Relaxed structures: amorphous Hf39Al32Ta29 oxide

A learned potential made each cell by melting and quenching, and DFT then relaxed it at 0 K.

A cell of the glass, with its volume free (Al11Hf13O65Ta9), relaxed in r2SCAN+rVV10:
98
Lattice="10.4407 0 0 0 10.4407 0 0 0 10.4407" pbc="T T T"
O 9.319 2.063 0.178
Ta 3.62 10.317 0.371
O 1.862 0.858 0.495
O 5.073 1.186 0.608
O 10.01 9.648 0.66
Hf 6.088 7.357 0.923
O 4.718 8.826 0.862
O 4.523 3.972 1.146
O 2.263 8.837 1.205
Al 8.315 9.901 1.213
O 3.62 6.405 1.308
O 7.018 5.758 1.781
Ta 8.454 2.443 1.911
O 9.832 6.913 1.884
Ta 0.452 8.482 1.999
O 7.436 8.583 1.991
O 9.322 4.212 2.074
O 6.652 2.724 2.152
O 3.606 0.447 2.263
Al 1.929 1.297 2.29
O 8.405 0.648 2.487
Ta 4.819 2.097 2.498
O 2.926 2.74 2.546
O 1.399 4.67 2.473
O 0.303 2.069 2.592
Ta 3.3 4.783 2.561
Ta 8.57 5.865 2.737
Hf 3.505 8.062 2.77
O 5.436 7.51 2.972
O 9.772 9.266 3.246
O 1.591 8.221 3.576
Al 6.853 8.234 3.653
O 1.575 0.398 3.782
Ta 0.231 3.725 3.75
O 4.548 3.957 3.817
O 3.113 6.264 3.825
O 8.831 2.608 3.88
O 5.193 1.297 4.13
Hf 9.995 0.651 4.183
O 7.831 6.889 4.25
O 9.37 5.044 4.393
O 3.763 9.263 4.388
O 6.647 9.374 4.922
O 1.485 4.517 5.001
Al 2.072 9.603 5.029
O 0.184 2.499 5.399
O 6.814 3.712 5.45
O 8.495 0.715 5.592
O 0.226 6.866 5.742
O 0.423 9.895 5.725
Hf 4.955 10.267 5.655
Ta 2.087 6.194 5.76
Hf 4.89 3.742 5.943
Hf 8.389 2.72 6.019
Hf 8.756 6.261 6.115
O 4.039 5.763 6.161
Al 7.794 9.73 6.229
O 8.744 8.337 6.341
O 2.235 8.114 6.43
O 3.052 0.083 6.495
O 3.052 3.006 6.566
O 5.159 1.545 6.867
O 4.796 8.538 6.928
O 9.179 4.363 7.005
Hf 1.08 3.343 7.24
Hf 0.201 8.531 7.187
O 1.666 5.409 7.384
O 7.05 6.561 7.35
Al 3.448 1.573 7.62
O 5.49 4.491 7.747
O 6.865 10.064 7.703
O 7.499 2.265 7.803
Hf 4.971 6.612 7.752
Al 3.22 9.09 7.796
O 9.958 1.994 7.932
O 9.587 6.844 8.156
O 1.867 1.779 8.375
O 9.506 9.787 8.425
O 1.549 9.51 8.538
O 4.085 0.051 8.897
Hf 6.102 1.329 8.929
O 4.364 2.532 9.011
Al 7.797 6.479 8.972
O 3.608 7.739 8.969
Al 7.906 9.459 8.984
Hf 8.805 3.31 9.067
O 0.375 4.043 9.086
Hf 0.448 0.665 9.294
O 3.583 5.279 9.287
Al 0.014 5.74 9.317
Ta 5.064 4.14 9.687
O 6.022 6.077 9.699
O 8.723 5.247 9.816
O 6.789 3.158 9.934
O 7.556 7.994 9.873
Al 2.813 6.64 10.109
O 7.412 0.146 10.239
O 1.104 6.699 10.246

A cell of the glass, with its volume free (Al11Hf13O65Ta9), relaxed in r2SCAN+rVV10:
98
Lattice="10.4826 0 0 0 10.4826 0 0 0 10.4826" pbc="T T T"
O 0.638 3.354 0.236
O 7.447 6.204 0.205
O 4.887 5.835 0.486
O 6.434 10.282 0.628
O 1.847 9.304 0.731
Hf 10.383 9.846 0.713
Ta 7.773 1.2 0.921
O 9.949 7.712 0.963
Hf 6.683 4.605 1.136
O 2.101 5.881 1.138
O 7.91 2.999 1.345
Al 3.671 4.774 1.417
O 5.935 7.949 1.553
O 3.962 10.279 1.598
O 1.234 1.145 1.934
O 8.705 10.246 1.9
Ta 0.867 3.049 2.098
O 5.087 4.037 2.236
Hf 0.67 6.905 2.316
O 2.512 3.68 2.362
Ta 5.73 9.499 2.434
O 6.283 0.988 2.647
O 10.327 4.977 2.645
O 0.372 9.338 2.73
Hf 2.331 10.054 2.916
O 7.17 5.329 3.019
O 2.227 7.898 3.166
Al 8.784 5.121 3.686
O 4.344 6.004 3.715
O 4.316 8.987 3.748
O 9.81 7.272 3.837
O 7.094 9.047 3.826
Hf 9.11 9.284 3.753
O 3.402 1.27 3.927
Al 5.631 4.718 3.897
Al 5.224 1.432 4
O 0.601 2.532 4.016
O 8.687 3.388 3.977
O 9.057 0.587 4.631
O 5.511 2.997 4.571
Ta 3.448 7.352 4.598
O 1.49 0.006 4.956
O 5.833 0.339 5.242
Ta 2.078 2.084 5.183
O 1.676 6.477 5.204
Ta 9.3 2.284 5.291
O 2.832 3.724 5.434
O 8.643 5.699 5.37
O 6.125 4.971 5.629
O 8.879 8.805 5.799
Hf 10.186 6.914 5.888
O 6.438 7.552 6.017
Ta 6.794 9.377 5.966
O 3.141 8.767 6.088
Al 6.184 3.286 6.164
O 3.89 6.468 6.321
O 0.404 2.431 6.408
O 7.832 2.536 6.431
Al 7.235 6.023 6.506
Hf 2.382 5.149 6.808
Ta 1.805 9.935 6.809
O 2.759 1.301 6.931
O 0.268 5.243 6.955
O 0.521 8.498 6.954
O 5.376 9.374 7.413
O 7.797 10.135 7.51
O 5.651 2.424 7.619
O 8.808 6.859 7.649
Al 9.488 9.455 7.568
O 0.183 0.347 7.699
O 7.538 4.735 7.746
O 4.071 4.319 7.791
Hf 4.041 7.828 7.872
Al 9.32 4.944 8.045
O 1.716 3.576 8.344
Hf 3.676 2.467 8.538
Al 7.254 3.028 8.53
O 2.644 9.345 8.485
O 9.18 3.215 8.642
O 2.488 6.374 8.564
O 5.405 6.566 8.669
Hf 0.312 2.089 8.866
Hf 6.325 10.171 9.039
Al 4.832 4.988 9.287
O 9.718 9.089 9.34
O 4.617 0.883 9.473
O 7.329 1.462 9.521
O 10.113 5.633 9.542
O 7.137 8.389 9.534
O 2.141 1.2 9.63
Hf 8.845 7.278 9.735
O 6.153 3.842 9.764
Hf 1.551 5.079 9.838
O 4.576 8.695 9.843
O 3.445 3.977 10.214
Ta 3.269 10.149 10.208
Al 5.886 7.306 10.352
O 9.651 1.121 10.474

A cell of the glass, with its volume free (Al10Hf13O66Ta10), relaxed in r2SCAN+rVV10:
99
Lattice="10.6141 0 0 0 10.6141 0 0 0 10.6141" pbc="T T T"
O 6.179 9.454 0.155
O 9.173 10.208 0.189
O 0.604 3.624 0.492
Al 7.95 8.902 0.599
O 1.162 0.78 0.804
Hf 9.779 1.32 0.94
O 7.993 2.509 0.892
O 7.189 7.042 0.886
O 5.024 4.457 1.087
O 1.249 8.584 1.193
O 3.568 9.144 1.156
O 3.085 2.65 1.347
O 4.348 6.769 1.341
Al 2.637 7.413 1.341
O 9.389 8 1.533
Al 2.13 10.107 1.58
O 1.733 5.779 1.977
Hf 5.365 8.868 2.014
O 9.28 4.989 2.062
Al 8.416 6.519 2.077
Ta 0.477 4.37 2.263
O 7.447 9.337 2.345
Al 4.262 3.268 2.438
Al 5.307 5.75 2.432
O 9.941 2.583 2.648
O 9.915 0.111 2.675
Hf 7.824 3.331 2.725
O 5.908 2.732 2.754
O 5.179 10.584 2.825
O 6.986 5.292 2.972
O 4.118 4.827 3.418
O 2.828 7.455 3.429
Ta 9.083 9.177 3.382
O 2.329 10.076 3.354
O 1.785 3.616 3.484
O 5.638 7.337 3.451
O 7.703 1.298 3.554
O 8.459 7.303 3.707
O 3.935 2.092 4.007
O 0.168 8.432 4.06
Ta 5.82 1.208 4.206
O 0.956 1.327 4.243
O 0.31 5.391 4.224
Hf 2.376 5.549 4.204
Ta 9.627 1.404 4.389
Ta 1.903 8.729 4.53
O 8.788 3.138 4.72
Ta 6.947 6.667 4.749
Ta 2.355 2.318 4.99
O 8.948 10.212 4.985
O 6.29 2.515 5.528
O 8.353 5.546 5.495
O 5.41 10.452 5.452
O 5.894 5.33 5.665
O 1.858 6.859 5.75
O 6.837 8.164 5.911
O 2.406 4.062 5.967
Hf 10.318 5.88 6.136
O 10.318 1.694 6.214
Hf 7.609 3.741 6.368
O 2.157 9.283 6.371
O 2.732 1.37 6.519
O 9.749 7.643 6.72
Al 5.297 9.303 6.759
O 4.445 7.731 7.036
O 9.499 4.524 7.427
Hf 5.541 5.994 7.513
Hf 8.227 8.591 7.557
Al 2.427 10.592 7.559
O 8.224 2.254 7.671
Hf 2.409 7.384 7.711
Al 2.357 4.29 7.812
O 1.109 5.687 7.859
Ta 10.081 1.309 8.004
O 3.617 5.591 7.984
O 7.331 6.77 8.002
O 4.078 10.09 7.954
O 9.339 10.254 7.973
O 6.451 4.136 8.056
O 6.468 9.668 8.071
O 1.133 3.203 8.538
O 1.213 0.694 8.618
O 1.32 8.598 8.807
Hf 10.37 4.643 9.292
Hf 7.546 2.987 9.45
O 6.169 1.544 9.503
O 3.325 3.814 9.494
Ta 5.269 10.584 9.481
O 5.643 6.16 9.613
O 8.509 8.093 9.608
O 9.601 2.29 9.656
Al 7.494 6.472 9.786
O 8.326 4.871 9.902
O 3.662 0.754 10.073
O 10.558 6.387 10.174
O 2.721 6.745 10.161
Hf 2.252 2.201 10.285
Ta 4.079 5.429 10.31
Hf 10.587 8.32 10.288

A cell of the glass, with its volume free (Al12Hf13O69Ta10), relaxed in r2SCAN+rVV10:
104
Lattice="10.7364 0 0 0 10.7364 0 0 0 10.7364" pbc="T T T"
Hf 0.398 7.102 0.027
Al 1.467 3.355 0.313
Ta 8.264 3.5 0.269
O 8.765 0.401 0.417
O 9.793 8.604 0.401
O 4.308 7.419 0.657
O 6.898 4.64 0.843
O 1.649 1.627 0.949
Al 5.699 6.223 0.911
O 7.002 7.379 0.861
Al 3.717 8.965 1.199
O 7.115 2.11 1.282
O 1.782 7.887 1.26
Ta 6.939 0.188 1.457
O 4.552 1.971 1.521
O 10.024 6.219 1.47
O 5.287 9.95 1.583
O 9.408 3.502 1.737
O 1.243 4.202 1.783
Hf 8.561 7.642 1.985
Hf 5.696 3.443 2.173
O 8.169 9.766 2.397
Al 1.032 1.216 2.549
Al 10.696 4.968 2.628
O 5.23 5.59 2.588
O 3.159 9.546 2.794
O 0.7 10.234 2.799
O 10.005 1.372 3.049
Hf 1.412 8.365 3.162
O 6.395 0.733 3.335
O 7.978 6.32 3.27
Al 9.684 10.307 3.332
Al 8.978 2.769 3.452
O 7.242 3.438 3.539
O 10.012 8.421 3.499
O 2.244 1.746 3.725
O 0.76 6.229 3.731
O 5.687 8.411 3.748
O 3.055 7.144 3.789
Hf 4.793 10.216 3.757
O 4.718 3.143 3.886
O 9.783 4.261 4.075
Ta 4.967 6.753 4.081
O 2.22 4.316 4.872
Hf 8.302 5.395 4.939
O 8.408 1.887 5.019
Ta 3.193 2.715 5.005
O 9.26 10.16 5.108
Hf 6.349 2.37 5.185
Ta 1.994 6.153 5.219
O 4.704 0.994 5.296
O 6.27 6.111 5.27
O 1.117 8.181 5.374
Al 9.997 8.53 5.369
O 3.92 9.434 5.488
O 8.904 7.167 5.684
O 3.911 6.229 5.775
O 7.176 4.059 6.083
O 4.676 3.408 6.273
O 2.578 1.505 6.432
Ta 9.056 0.861 6.556
O 0.152 0.574 6.71
Ta 3.688 10.696 6.819
Hf 5.385 5.179 6.962
O 7.084 8.51 7.028
O 7.012 1.722 7.126
O 9.401 5.194 7.085
O 1.362 6.337 7.065
O 10.176 8.565 7.233
O 1.34 3.66 7.267
Al 1.165 8.113 7.344
O 9.601 2.498 7.507
O 2.335 9.47 7.483
Ta 8.696 7.137 7.691
O 7.165 6.054 7.837
Hf 7.977 3.729 7.948
O 5.298 10.535 7.891
Hf 1 1.891 7.983
O 8.446 10.685 8.172
O 3.832 5.175 8.325
Hf 0.265 4.825 8.433
O 6.057 4.029 8.536
Ta 6.293 8.946 8.61
O 2.59 0.792 8.791
Al 6.473 1.205 8.838
O 4.863 7.761 8.763
O 10.094 6.731 9.009
O 1.739 8.027 9.256
O 8.079 8.365 9.27
Al 1.995 9.86 9.282
Al 4.526 3.788 9.427
O 0.293 10.44 9.437
O 5.013 1.987 9.491
O 7.743 2.322 9.531
O 0.404 3.063 9.634
O 9.036 4.512 9.606
Hf 3.42 6.536 9.715
Ta 9.264 9.975 9.838
O 1.541 5.541 9.987
O 6.579 10.477 10.061
O 2.984 3.198 10.153
O 3.137 9.981 10.642
Hf 3.513 1.311 10.731
O 4.644 5.115 10.683
